Relaxed structures from a DFT study of these cases:
- a 2-atom Ag cluster on bare monoclinic HfO2(-111)
- a single Ag adatom on bare monoclinic HfO2(-111)
- a 3-atom Ag cluster on bare monoclinic HfO2(-111)
- a 4-atom Ag cluster on bare monoclinic HfO2(-111)
- a 5-atom Ag cluster on bare monoclinic HfO2(-111)
- a 6-atom Ag cluster on bare monoclinic HfO2(-111)

They can include metastable forms and reference structures, such as a clean host or a free molecule. Learned potentials proposed many of the starting structures, and made any amorphous part.

A slab (AgHf36O72, net moment 1 μB), relaxed in rev-vdW-DF2 with the first 36 atoms held:
109
Lattice="11.8704 0 0 -4.9449 11.0328 0 0 0 27.3" pbc="T T F"
O 7.924 3.174 2
O 2.319 6.852 2
O -3.286 10.529 2
O 10.59 0.416 2.448
O 4.985 4.093 2.448
O -0.62 7.771 2.448
O 4.385 0.5 2.553
O -1.22 4.177 2.553
O 5.045 7.855 2.553
O 8.164 0.628 2.949
Hf 9.442 2.306 2.904
O 2.559 4.306 2.949
Hf 3.837 5.984 2.904
O -3.046 7.983 2.949
Hf -1.768 9.662 2.904
O 1.771 1.988 3.136
O 8.036 5.665 3.136
O 2.431 9.343 3.136
Hf 3.79 2.556 3.16
Hf -1.815 6.234 3.16
Hf 4.451 9.911 3.16
Hf 6.25 0.095 3.445
Hf 0.579 0.316 3.425
Hf 0.645 3.772 3.445
Hf 6.844 3.994 3.425
Hf 6.91 7.45 3.445
Hf 1.239 7.671 3.425
O 5.826 2.098 3.943
O 0.221 5.776 3.943
O 6.486 9.454 3.943
O -0.571 2.208 4.154
O 5.695 5.886 4.154
O 0.09 9.564 4.154
O 8.513 3.06 4.492
O 2.908 6.738 4.492
O -2.697 10.416 4.492
O 3.729 2.891 5.146
O -1.877 6.564 5.142
O 4.39 10.239 5.147
O 6.638 0.179 5.512
O 1.032 3.852 5.511
O 7.296 7.54 5.508
O 0.226 0.259 5.748
O 0.884 7.616 5.747
O 6.489 3.935 5.75
Hf 5.479 2.023 6.048
Hf 6.139 9.374 6.05
Hf -0.116 5.699 6.052
O 4.212 0.426 6.226
O -1.389 4.102 6.247
O 4.868 7.781 6.231
Hf -0.288 2.235 6.297
Hf 5.984 5.92 6.297
Hf 0.375 9.594 6.299
Hf 8.529 3.526 6.517
Hf 2.919 7.197 6.53
Hf -2.679 10.883 6.514
O 9.631 1.661 6.575
O 4.043 5.343 6.598
O -1.576 9.03 6.585
Hf 8.368 0.064 6.776
Hf 2.763 3.76 6.779
Hf -2.841 7.429 6.768
O 1.756 1.835 7.084
O 8.027 5.509 7.067
O 2.416 9.181 7.079
O 7.212 1.907 7.317
O 1.612 5.588 7.31
O -3.998 9.268 7.316
O 4.517 2.877 7.68
O -1.087 6.596 7.656
O 5.186 10.243 7.686
O -0.302 2.608 8.341
O 6.012 6.398 8.321
O 0.38 10.035 8.336
O 8.827 3.553 8.653
O 3.2 7.231 8.679
O -2.402 10.931 8.655
O 2.418 3.663 8.877
O -3.176 7.345 8.875
O 3.08 11.014 8.878
Hf 1.42 1.751 9.37
Hf 7.597 1.985 9.38
Hf 7.666 5.454 9.402
Hf 2.004 5.662 9.442
Hf 2.059 9.112 9.411
Hf -3.606 9.354 9.383
Hf -1.153 6.872 9.646
Hf 4.462 3.208 9.664
O 6.486 3.775 9.689
O 0.019 5.096 9.669
O 0.862 7.435 9.748
Hf 5.116 10.563 9.672
O 0.22 0.109 9.757
O 5.69 1.452 9.889
Hf -1.235 3.454 9.898
Hf 5.074 7.134 9.925
O 6.352 8.818 9.874
Hf -0.539 10.8 9.942
O 3.948 5.248 10.227
O 9.456 1.586 10.299
O -1.753 8.959 10.289
O 3.254 1.664 10.398
O -2.347 5.34 10.403
O 3.924 9.026 10.393
O 6.606 6.278 10.839
O 0.988 9.943 10.848
O 0.348 2.64 10.861
Ag 1.508 4.264 12.058

A slab (Ag2Hf36O72), relaxed in r2SCAN+rVV10 with the first 36 atoms held:
110
Lattice="11.8704 0 0 -4.9449 11.0328 0 0 0 27.3" pbc="T T F"
O 7.924 3.174 2
O 2.319 6.852 2
O -3.286 10.529 2
O 10.59 0.416 2.448
O 4.985 4.093 2.448
O -0.62 7.771 2.448
O 4.385 0.5 2.553
O -1.22 4.177 2.553
O 5.045 7.855 2.553
O 8.164 0.628 2.949
Hf 9.442 2.306 2.904
O 2.559 4.306 2.949
Hf 3.837 5.984 2.904
O -3.046 7.983 2.949
Hf -1.768 9.662 2.904
O 1.771 1.988 3.136
O 8.036 5.665 3.136
O 2.431 9.343 3.136
Hf 3.79 2.556 3.16
Hf -1.815 6.234 3.16
Hf 4.451 9.911 3.16
Hf 6.25 0.095 3.445
Hf 0.579 0.316 3.425
Hf 0.645 3.772 3.445
Hf 6.844 3.994 3.425
Hf 6.91 7.45 3.445
Hf 1.239 7.671 3.425
O 5.826 2.098 3.943
O 0.221 5.776 3.943
O 6.486 9.454 3.943
O -0.571 2.208 4.154
O 5.695 5.886 4.154
O 0.09 9.564 4.154
O 8.513 3.06 4.492
O 2.908 6.738 4.492
O -2.697 10.416 4.492
O 3.734 2.89 5.124
O -1.869 6.563 5.134
O 4.394 10.252 5.133
O 6.634 0.168 5.501
O 1.025 3.861 5.495
O 7.296 7.533 5.499
O 0.229 0.26 5.734
O 6.492 3.943 5.732
O 0.894 7.619 5.732
Hf 5.497 2.025 6.038
Hf -0.123 5.699 6.035
Hf 6.142 9.383 6.031
O 4.228 0.424 6.231
O -1.389 4.107 6.216
O 4.876 7.786 6.192
Hf -0.284 2.241 6.276
Hf 5.978 5.917 6.277
Hf 0.371 9.59 6.277
Hf 8.533 3.521 6.509
Hf 2.937 7.217 6.492
Hf -2.671 10.889 6.494
O 9.652 1.671 6.581
O 4.032 5.36 6.58
O -1.579 9.022 6.551
Hf 2.763 3.756 6.731
Hf -2.838 7.428 6.743
Hf 8.368 0.093 6.755
O 1.765 1.835 7.038
O 8.026 5.507 7.052
O 2.421 9.196 7.064
O 7.234 1.922 7.264
O 1.617 5.605 7.279
O -3.99 9.271 7.281
O 4.488 2.903 7.604
O -1.078 6.577 7.65
O 5.17 10.235 7.642
O -0.235 2.732 8.28
O 6.015 6.42 8.283
O 0.371 9.959 8.309
O 3.207 7.265 8.626
O -2.375 10.912 8.615
O 8.819 3.564 8.653
O 8.017 0 8.847
O 2.433 3.68 8.831
O -3.17 7.349 8.836
Hf 1.407 1.786 9.349
Hf 7.68 5.449 9.332
Hf 2.003 5.687 9.332
Hf 2.095 9.117 9.324
Hf -3.604 9.347 9.333
Hf 7.618 2.01 9.413
O 6.438 3.8 9.514
O 0.239 0.101 9.622
O 5.63 1.435 9.595
Hf 4.453 3.209 9.574
Hf -1.134 6.898 9.623
Hf 5.139 10.574 9.608
O 0.894 7.475 9.717
O 0.09 5.153 9.814
Hf -0.571 10.826 9.835
Hf -1.183 3.461 9.871
Hf 5.084 7.134 9.884
O 6.368 8.813 9.861
O 9.602 1.551 10.108
O 3.864 5.291 10.216
O -1.74 8.958 10.242
O 3.271 1.664 10.331
O -2.331 5.366 10.334
O 3.927 9.034 10.339
O 0.347 2.61 10.78
O 6.593 6.238 10.784
O 1.018 10.022 10.817
Ag 6.901 0.635 11.958
Ag 7.577 3.104 12.252

A slab (Ag2Hf36O72), relaxed in r2SCAN+rVV10 with the first 36 atoms held:
110
Lattice="11.8704 0 0 -4.9449 11.0328 0 0 0 27.3" pbc="T T F"
O 7.924 3.174 2
O 2.319 6.852 2
O -3.286 10.529 2
O 10.59 0.416 2.448
O 4.985 4.093 2.448
O -0.62 7.771 2.448
O 4.385 0.5 2.553
O -1.22 4.177 2.553
O 5.045 7.855 2.553
O 8.164 0.628 2.949
Hf 9.442 2.306 2.904
O 2.559 4.306 2.949
Hf 3.837 5.984 2.904
O -3.046 7.983 2.949
Hf -1.768 9.662 2.904
O 1.771 1.988 3.136
O 8.036 5.665 3.136
O 2.431 9.343 3.136
Hf 3.79 2.556 3.16
Hf -1.815 6.234 3.16
Hf 4.451 9.911 3.16
Hf 6.25 0.095 3.445
Hf 0.579 0.316 3.425
Hf 0.645 3.772 3.445
Hf 6.844 3.994 3.425
Hf 6.91 7.45 3.445
Hf 1.239 7.671 3.425
O 5.826 2.098 3.943
O 0.221 5.776 3.943
O 6.486 9.454 3.943
O -0.571 2.208 4.154
O 5.695 5.886 4.154
O 0.09 9.564 4.154
O 8.513 3.06 4.492
O 2.908 6.738 4.492
O -2.697 10.416 4.492
O 3.739 2.89 5.132
O -1.867 6.58 5.134
O 4.398 10.257 5.121
O 6.629 0.185 5.496
O 1.032 3.857 5.498
O 7.297 7.525 5.499
O 0.229 0.266 5.734
O 6.499 3.943 5.733
O 0.889 7.618 5.735
Hf 5.485 2.024 6.034
Hf -0.123 5.708 6.032
Hf 6.154 9.38 6.039
O 4.216 0.43 6.214
O -1.391 4.109 6.175
O 4.884 7.779 6.203
Hf -0.291 2.242 6.273
Hf 5.982 5.917 6.276
Hf 0.375 9.598 6.278
Hf 8.543 3.547 6.498
Hf 2.937 7.22 6.497
Hf -2.675 10.868 6.502
O 9.646 1.68 6.599
O 4.03 5.351 6.559
O -1.559 9.025 6.583
Hf 8.367 0.078 6.728
Hf 2.773 3.766 6.732
Hf -2.844 7.441 6.758
O 1.768 1.83 7.043
O 2.418 9.197 7.039
O 8.029 5.521 7.06
O 7.225 1.931 7.279
O 1.617 5.599 7.277
O -3.974 9.271 7.262
O 4.525 2.9 7.645
O 5.118 10.217 7.602
O -1.094 6.553 7.653
O -0.22 2.808 8.269
O 5.988 6.334 8.293
O 0.418 10.085 8.287
O 8.842 3.576 8.627
O 3.224 7.245 8.616
O -2.376 10.929 8.652
O 8.039 0.01 8.833
O 2.437 3.679 8.822
O -3.184 7.378 8.852
O 0.155 0.157 9.318
Hf 1.455 1.77 9.254
Hf 7.614 2.014 9.331
Hf 2.008 5.679 9.332
Hf 2.075 9.139 9.348
Hf 7.678 5.481 9.362
Hf -3.606 9.38 9.403
Hf 4.479 3.235 9.616
Hf -1.127 6.906 9.619
O 0.892 7.46 9.626
O 6.307 8.822 9.649
Hf 5.109 10.576 9.572
O 6.506 3.801 9.683
O 5.702 1.482 9.828
Hf -1.19 3.474 9.856
O 0.117 5.13 9.897
Hf 5.066 7.163 9.857
Hf -0.512 10.822 9.883
O 9.484 1.618 10.22
O 3.867 5.278 10.23
O -1.647 8.923 10.165
O 3.276 1.704 10.312
O -2.323 5.356 10.326
O 3.929 9.03 10.329
O 0.318 2.493 10.789
O 6.62 6.359 10.79
O 1.01 9.96 10.783
Ag 0.566 0.575 11.947
Ag 7.739 9.072 12.304

A slab (Ag2Hf36O72), relaxed in r2SCAN+rVV10 with the first 36 atoms held:
110
Lattice="11.8704 0 0 -4.9449 11.0328 0 0 0 27.3" pbc="T T F"
O 7.924 3.174 2
O 2.319 6.852 2
O -3.286 10.529 2
O 10.59 0.416 2.448
O 4.985 4.093 2.448
O -0.62 7.771 2.448
O 4.385 0.5 2.553
O -1.22 4.177 2.553
O 5.045 7.855 2.553
O 8.164 0.628 2.949
Hf 9.442 2.306 2.904
O 2.559 4.306 2.949
Hf 3.837 5.984 2.904
O -3.046 7.983 2.949
Hf -1.768 9.662 2.904
O 1.771 1.988 3.136
O 8.036 5.665 3.136
O 2.431 9.343 3.136
Hf 3.79 2.556 3.16
Hf -1.815 6.234 3.16
Hf 4.451 9.911 3.16
Hf 6.25 0.095 3.445
Hf 0.579 0.316 3.425
Hf 0.645 3.772 3.445
Hf 6.844 3.994 3.425
Hf 6.91 7.45 3.445
Hf 1.239 7.671 3.425
O 5.826 2.098 3.943
O 0.221 5.776 3.943
O 6.486 9.454 3.943
O -0.571 2.208 4.154
O 5.695 5.886 4.154
O 0.09 9.564 4.154
O 8.513 3.06 4.492
O 2.908 6.738 4.492
O -2.697 10.416 4.492
O 3.736 2.902 5.132
O -1.871 6.574 5.121
O 4.397 10.245 5.133
O 6.64 0.179 5.499
O 1.032 3.844 5.499
O 7.292 7.541 5.494
O 0.233 0.266 5.731
O 6.492 3.939 5.734
O 0.885 7.624 5.73
Hf 5.483 2.026 6.031
Hf -0.108 5.701 6.037
Hf 6.143 9.376 6.034
O 4.213 0.432 6.18
O -1.381 4.102 6.22
O 4.873 7.786 6.206
Hf -0.287 2.235 6.276
Hf 5.983 5.92 6.276
Hf 0.374 9.597 6.275
Hf 8.54 3.537 6.494
Hf 2.927 7.202 6.507
Hf -2.667 10.898 6.493
O 9.636 1.667 6.556
O 4.052 5.348 6.584
O -1.567 9.039 6.588
Hf 8.374 0.078 6.741
Hf -2.842 7.438 6.728
Hf 2.764 3.773 6.752
O 8.032 5.514 7.036
O 1.766 1.842 7.063
O 2.425 9.186 7.05
O 7.221 1.917 7.282
O 1.63 5.602 7.256
O -3.988 9.285 7.28
O 4.511 2.873 7.643
O -1.124 6.576 7.597
O 5.19 10.253 7.65
O -0.287 2.611 8.306
O 6.035 6.428 8.277
O 0.42 10.129 8.277
O 8.844 3.558 8.613
O 3.224 7.241 8.649
O -2.387 10.945 8.625
O 2.414 3.686 8.842
O -3.171 7.362 8.829
O 3.098 11.03 8.834
Hf 1.441 1.769 9.324
Hf 7.613 1.994 9.333
Hf 7.679 5.465 9.345
Hf 2.086 9.128 9.32
Hf -3.595 9.368 9.332
Hf 2.019 5.691 9.405
O 0.828 7.488 9.463
Hf 4.484 3.224 9.607
O 6.505 3.784 9.601
O 0.027 5.119 9.578
Hf -1.152 6.892 9.565
Hf 5.137 10.579 9.622
O 0.238 0.129 9.706
Hf -1.223 3.48 9.833
O 6.365 8.836 9.829
O 5.721 1.464 9.887
Hf 5.089 7.142 9.872
Hf -0.513 10.816 9.88
O 3.999 5.229 10.115
O 9.479 1.603 10.238
O -1.733 8.97 10.212
O 3.272 1.685 10.335
O -2.332 5.346 10.329
O 3.938 9.046 10.33
O 0.372 2.683 10.815
O 6.618 6.282 10.775
O 0.99 9.895 10.779
Ag 1.282 4.381 11.944
Ag 1.844 6.897 12.166

A slab (Ag2Hf36O72), relaxed in r2SCAN+rVV10 with the first 36 atoms held:
110
Lattice="11.8704 0 0 -4.9449 11.0328 0 0 0 27.3" pbc="T T F"
O 7.924 3.174 2
O 2.319 6.852 2
O -3.286 10.529 2
O 10.59 0.416 2.448
O 4.985 4.093 2.448
O -0.62 7.771 2.448
O 4.385 0.5 2.553
O -1.22 4.177 2.553
O 5.045 7.855 2.553
O 8.164 0.628 2.949
Hf 9.442 2.306 2.904
O 2.559 4.306 2.949
Hf 3.837 5.984 2.904
O -3.046 7.983 2.949
Hf -1.768 9.662 2.904
O 1.771 1.988 3.136
O 8.036 5.665 3.136
O 2.431 9.343 3.136
Hf 3.79 2.556 3.16
Hf -1.815 6.234 3.16
Hf 4.451 9.911 3.16
Hf 6.25 0.095 3.445
Hf 0.579 0.316 3.425
Hf 0.645 3.772 3.445
Hf 6.844 3.994 3.425
Hf 6.91 7.45 3.445
Hf 1.239 7.671 3.425
O 5.826 2.098 3.943
O 0.221 5.776 3.943
O 6.486 9.454 3.943
O -0.571 2.208 4.154
O 5.695 5.886 4.154
O 0.09 9.564 4.154
O 8.513 3.06 4.492
O 2.908 6.738 4.492
O -2.697 10.416 4.492
O 3.734 2.895 5.122
O -1.868 6.567 5.133
O 4.395 10.255 5.132
O 6.637 0.168 5.499
O 1.027 3.862 5.494
O 7.299 7.534 5.498
O 0.227 0.261 5.735
O 6.49 3.945 5.731
O 0.893 7.62 5.732
Hf 5.497 2.023 6.037
Hf -0.122 5.698 6.034
Hf 6.143 9.381 6.031
O 4.225 0.424 6.221
O -1.392 4.108 6.209
O 4.874 7.787 6.183
Hf -0.282 2.241 6.275
Hf 5.979 5.918 6.276
Hf 0.373 9.59 6.276
Hf 8.532 3.524 6.508
Hf 2.937 7.219 6.492
Hf -2.671 10.891 6.494
O 9.656 1.67 6.586
O 4.037 5.361 6.586
O -1.575 9.021 6.555
Hf 2.763 3.759 6.728
Hf -2.837 7.431 6.741
Hf 8.369 0.096 6.753
O 1.767 1.835 7.035
O 8.03 5.508 7.049
O 2.425 9.196 7.062
O 7.234 1.924 7.26
O 1.617 5.606 7.279
O -3.989 9.272 7.281
O 4.484 2.897 7.6
O -1.077 6.572 7.65
O 5.17 10.229 7.642
O -0.23 2.747 8.277
O 6.024 6.442 8.279
O 0.375 9.97 8.306
O 3.215 7.267 8.625
O -2.366 10.912 8.612
O 8.827 3.563 8.65
O 8.019 0.006 8.844
O 2.434 3.683 8.829
O -3.168 7.351 8.835
Hf 1.413 1.787 9.346
Hf 7.687 5.449 9.326
Hf 2.008 5.69 9.331
Hf 2.101 9.12 9.322
Hf -3.598 9.349 9.332
Hf 7.625 2.013 9.409
O 6.436 3.806 9.481
O 0.241 0.105 9.603
O 5.633 1.44 9.591
Hf 4.454 3.212 9.568
Hf -1.13 6.9 9.621
Hf 5.144 10.576 9.605
O 0.896 7.481 9.707
O 0.098 5.158 9.826
Hf -0.565 10.832 9.834
Hf -1.177 3.464 9.871
Hf 5.091 7.138 9.881
O 6.379 8.818 9.879
O 9.61 1.55 10.107
O 3.87 5.293 10.212
O -1.733 8.958 10.239
O 3.272 1.667 10.329
O -2.329 5.368 10.333
O 3.931 9.038 10.336
O 0.351 2.604 10.776
O 6.597 6.228 10.78
O 1.027 10.029 10.816
Ag 6.899 0.671 11.94
Ag 7.535 3.16 12.197

A slab (Ag2Hf36O72), relaxed in PBEsol with the first 36 atoms held:
110
Lattice="11.8704 0 0 -4.9449 11.0328 0 0 0 27.3" pbc="T T F"
O 7.924 3.174 2
O 2.319 6.852 2
O -3.286 10.529 2
O 10.59 0.416 2.448
O 4.985 4.093 2.448
O -0.62 7.771 2.448
O 4.385 0.5 2.553
O -1.22 4.177 2.553
O 5.045 7.855 2.553
O 8.164 0.628 2.949
Hf 9.442 2.306 2.904
O 2.559 4.306 2.949
Hf 3.837 5.984 2.904
O -3.046 7.983 2.949
Hf -1.768 9.662 2.904
O 1.771 1.988 3.136
O 8.036 5.665 3.136
O 2.431 9.343 3.136
Hf 3.79 2.556 3.16
Hf -1.815 6.234 3.16
Hf 4.451 9.911 3.16
Hf 6.25 0.095 3.445
Hf 0.579 0.316 3.425
Hf 0.645 3.772 3.445
Hf 6.844 3.994 3.425
Hf 6.91 7.45 3.445
Hf 1.239 7.671 3.425
O 5.826 2.098 3.943
O 0.221 5.776 3.943
O 6.486 9.454 3.943
O -0.571 2.208 4.154
O 5.695 5.886 4.154
O 0.09 9.564 4.154
O 8.513 3.06 4.492
O 2.908 6.738 4.492
O -2.697 10.416 4.492
O 3.732 2.897 5.132
O -1.872 6.569 5.123
O 4.395 10.241 5.133
O 6.636 0.178 5.497
O 1.029 3.846 5.497
O 7.29 7.54 5.492
O 0.233 0.264 5.728
O 6.493 3.937 5.73
O 0.887 7.62 5.727
Hf 5.478 2.022 6.024
Hf -0.11 5.696 6.031
Hf 6.138 9.37 6.028
O 4.21 0.429 6.185
O -1.385 4.1 6.217
O 4.869 7.782 6.205
Hf -0.286 2.236 6.273
Hf 5.984 5.921 6.272
Hf 0.376 9.596 6.272
Hf 8.534 3.532 6.493
Hf 2.919 7.197 6.509
Hf -2.674 10.893 6.491
O 9.636 1.666 6.558
O 4.051 5.349 6.58
O -1.569 9.038 6.582
Hf 8.373 0.077 6.745
Hf -2.841 7.439 6.731
Hf 2.763 3.778 6.756
O 8.027 5.512 7.036
O 1.759 1.84 7.063
O 2.419 9.183 7.052
O 7.221 1.913 7.278
O 1.626 5.598 7.261
O -3.989 9.28 7.276
O 4.509 2.877 7.634
O -1.117 6.579 7.597
O 5.186 10.249 7.643
O -0.286 2.627 8.302
O 6.035 6.434 8.272
O 0.414 10.113 8.276
O 8.839 3.556 8.612
O -2.397 10.944 8.622
O 3.214 7.236 8.651
O 2.413 3.681 8.841
O -3.173 7.359 8.826
O 3.093 11.025 8.832
Hf 1.44 1.758 9.309
Hf 7.612 1.992 9.327
Hf 7.673 5.46 9.338
Hf 2.076 9.121 9.327
Hf -3.598 9.367 9.326
Hf 2.022 5.687 9.421
O 0.831 7.475 9.515
Hf 4.48 3.217 9.597
O 6.502 3.778 9.601
O 0.027 5.117 9.604
Hf -1.156 6.888 9.564
Hf 5.131 10.574 9.613
O 0.23 0.124 9.69
Hf -1.229 3.475 9.83
O 6.364 8.837 9.839
O 5.716 1.464 9.878
Hf 5.088 7.141 9.865
Hf -0.515 10.814 9.875
O 4.006 5.225 10.102
O 9.476 1.599 10.228
O -1.738 8.968 10.204
O 3.27 1.679 10.322
O -2.337 5.344 10.318
O 3.937 9.042 10.32
O 0.355 2.65 10.813
O 6.611 6.276 10.769
O 0.985 9.909 10.774
Ag 1.29 4.277 11.913
Ag 2.038 6.706 12.247

A slab (Ag2Hf36O72), relaxed in rev-vdW-DF2 with the first 36 atoms held:
110
Lattice="11.8704 0 0 -4.9449 11.0328 0 0 0 27.3" pbc="T T F"
O 7.924 3.174 2
O 2.319 6.852 2
O -3.286 10.529 2
O 10.59 0.416 2.448
O 4.985 4.093 2.448
O -0.62 7.771 2.448
O 4.385 0.5 2.553
O -1.22 4.177 2.553
O 5.045 7.855 2.553
O 8.164 0.628 2.949
Hf 9.442 2.306 2.904
O 2.559 4.306 2.949
Hf 3.837 5.984 2.904
O -3.046 7.983 2.949
Hf -1.768 9.662 2.904
O 1.771 1.988 3.136
O 8.036 5.665 3.136
O 2.431 9.343 3.136
Hf 3.79 2.556 3.16
Hf -1.815 6.234 3.16
Hf 4.451 9.911 3.16
Hf 6.25 0.095 3.445
Hf 0.579 0.316 3.425
Hf 0.645 3.772 3.445
Hf 6.844 3.994 3.425
Hf 6.91 7.45 3.445
Hf 1.239 7.671 3.425
O 5.826 2.098 3.943
O 0.221 5.776 3.943
O 6.486 9.454 3.943
O -0.571 2.208 4.154
O 5.695 5.886 4.154
O 0.09 9.564 4.154
O 8.513 3.06 4.492
O 2.908 6.738 4.492
O -2.697 10.416 4.492
O 3.73 2.9 5.147
O -1.876 6.572 5.135
O 4.391 10.242 5.148
O 6.642 0.181 5.511
O 1.034 3.848 5.512
O 7.294 7.543 5.506
O 0.23 0.262 5.748
O 0.883 7.619 5.748
O 6.489 3.935 5.751
Hf 5.48 2.025 6.046
Hf 6.14 9.374 6.05
Hf -0.111 5.699 6.052
O 4.208 0.428 6.201
O -1.387 4.098 6.238
O 4.867 7.782 6.23
Hf -0.286 2.237 6.298
Hf 5.984 5.922 6.298
Hf 0.376 9.598 6.298
Hf 8.531 3.527 6.515
Hf 2.918 7.192 6.531
Hf -2.676 10.889 6.513
O 9.634 1.662 6.575
O 4.049 5.343 6.602
O -1.569 9.034 6.606
Hf 8.372 0.07 6.773
Hf 2.761 3.766 6.785
Hf -2.844 7.431 6.758
O 1.76 1.837 7.091
O 8.026 5.51 7.064
O 2.419 9.181 7.081
O 7.213 1.908 7.319
O 1.619 5.592 7.3
O -3.996 9.276 7.316
O -1.122 6.566 7.634
O 4.511 2.863 7.68
O 5.193 10.245 7.687
O -0.297 2.605 8.348
O 6.025 6.417 8.32
O 0.409 10.117 8.319
O 8.842 3.553 8.648
O 3.22 7.232 8.689
O -2.391 10.94 8.659
O 2.411 3.677 8.888
O -3.175 7.351 8.871
O 3.094 11.019 8.877
Hf 1.435 1.759 9.371
Hf 7.608 1.986 9.383
Hf 7.672 5.457 9.396
Hf 2.078 9.119 9.373
Hf -3.6 9.362 9.38
Hf 2.013 5.683 9.471
O 0.821 7.478 9.535
O 0.022 5.109 9.648
Hf -1.161 6.88 9.617
Hf 4.476 3.211 9.657
O 6.497 3.776 9.656
Hf 5.129 10.568 9.674
O 0.231 0.12 9.765
O 5.716 1.454 9.945
Hf -1.234 3.466 9.894
Hf 5.08 7.131 9.931
O 6.361 8.825 9.884
Hf -0.522 10.805 9.939
O 3.992 5.22 10.188
O 9.467 1.595 10.305
O -1.744 8.962 10.279
O 3.263 1.671 10.4
O -2.341 5.334 10.398
O 3.931 9.034 10.395
O 6.616 6.271 10.841
O 0.988 9.889 10.842
O 0.367 2.664 10.878
Ag 1.282 4.335 12.045
Ag 1.926 6.841 12.297

A slab (Ag3Hf36O72, net moment 1 μB), relaxed in r2SCAN+rVV10 with the first 36 atoms held:
111
Lattice="11.8704 0 0 -4.9449 11.0328 0 0 0 27.3" pbc="T T F"
O 7.924 3.174 2
O 2.319 6.852 2
O -3.286 10.529 2
O 10.59 0.416 2.448
O 4.985 4.093 2.448
O -0.62 7.771 2.448
O 4.385 0.5 2.553
O -1.22 4.177 2.553
O 5.045 7.855 2.553
O 8.164 0.628 2.949
Hf 9.442 2.306 2.904
O 2.559 4.306 2.949
Hf 3.837 5.984 2.904
O -3.046 7.983 2.949
Hf -1.768 9.662 2.904
O 1.771 1.988 3.136
O 8.036 5.665 3.136
O 2.431 9.343 3.136
Hf 3.79 2.556 3.16
Hf -1.815 6.234 3.16
Hf 4.451 9.911 3.16
Hf 6.25 0.095 3.445
Hf 0.579 0.316 3.425
Hf 0.645 3.772 3.445
Hf 6.844 3.994 3.425
Hf 6.91 7.45 3.445
Hf 1.239 7.671 3.425
O 5.826 2.098 3.943
O 0.221 5.776 3.943
O 6.486 9.454 3.943
O -0.571 2.208 4.154
O 5.695 5.886 4.154
O 0.09 9.564 4.154
O 8.513 3.06 4.492
O 2.908 6.738 4.492
O -2.697 10.416 4.492
O 3.736 2.9 5.128
O -1.87 6.563 5.133
O 4.396 10.252 5.132
O 6.638 0.176 5.501
O 1.031 3.862 5.499
O 7.3 7.532 5.496
O 0.224 0.265 5.735
O 6.492 3.943 5.734
O 0.888 7.618 5.729
Hf 5.485 2.028 6.043
Hf -0.119 5.7 6.033
Hf 6.143 9.381 6.028
O 4.218 0.424 6.204
O -1.39 4.107 6.213
O 4.871 7.784 6.182
Hf -0.285 2.248 6.291
Hf 5.975 5.92 6.276
Hf 0.375 9.595 6.273
Hf 8.538 3.52 6.5
Hf 2.933 7.219 6.496
Hf -2.675 10.896 6.495
O 9.646 1.67 6.576
O 4.041 5.357 6.594
O -1.575 9.03 6.558
Hf 2.77 3.751 6.747
Hf -2.834 7.443 6.733
Hf 8.366 0.081 6.75
O 1.759 1.844 7.045
O 8.033 5.509 7.053
O 2.42 9.195 7.052
O 7.234 1.923 7.271
O 1.613 5.605 7.288
O -3.997 9.278 7.277
O 4.476 2.866 7.626
O -1.077 6.585 7.638
O 5.169 10.226 7.64
O -0.262 2.709 8.306
O 6.037 6.464 8.276
O 0.372 10.005 8.296
O 8.848 3.577 8.648
O 3.227 7.253 8.622
O -2.389 10.914 8.607
O 8.01 0.003 8.84
O -3.177 7.362 8.821
O 2.431 3.685 8.853
Hf 7.709 5.444 9.279
Hf 2 5.693 9.337
Hf -3.604 9.356 9.33
Hf 1.39 1.785 9.352
Hf 7.625 2.02 9.366
O 6.433 3.819 9.371
Hf 2.061 9.159 9.366
O 0.227 0.095 9.646
Hf 4.444 3.221 9.622
Hf -1.132 6.922 9.608
Hf 5.135 10.56 9.604
O 5.672 1.454 9.682
O 0.895 7.48 9.695
O 0.089 5.162 9.827
Hf 5.054 7.159 9.848
Hf -0.566 10.826 9.849
Hf -1.19 3.491 9.924
O 6.375 8.796 9.872
O 9.574 1.513 10.116
O 3.87 5.307 10.23
O -1.74 8.963 10.23
O 3.264 1.653 10.326
O -2.334 5.419 10.305
O 3.926 9.028 10.332
O 0.35 2.617 10.793
O 6.559 6.198 10.795
O 0.994 10.038 10.797
Ag 6.291 4.385 12.069
Ag 6.004 1.776 12.226
Ag 8.517 2.86 12.203
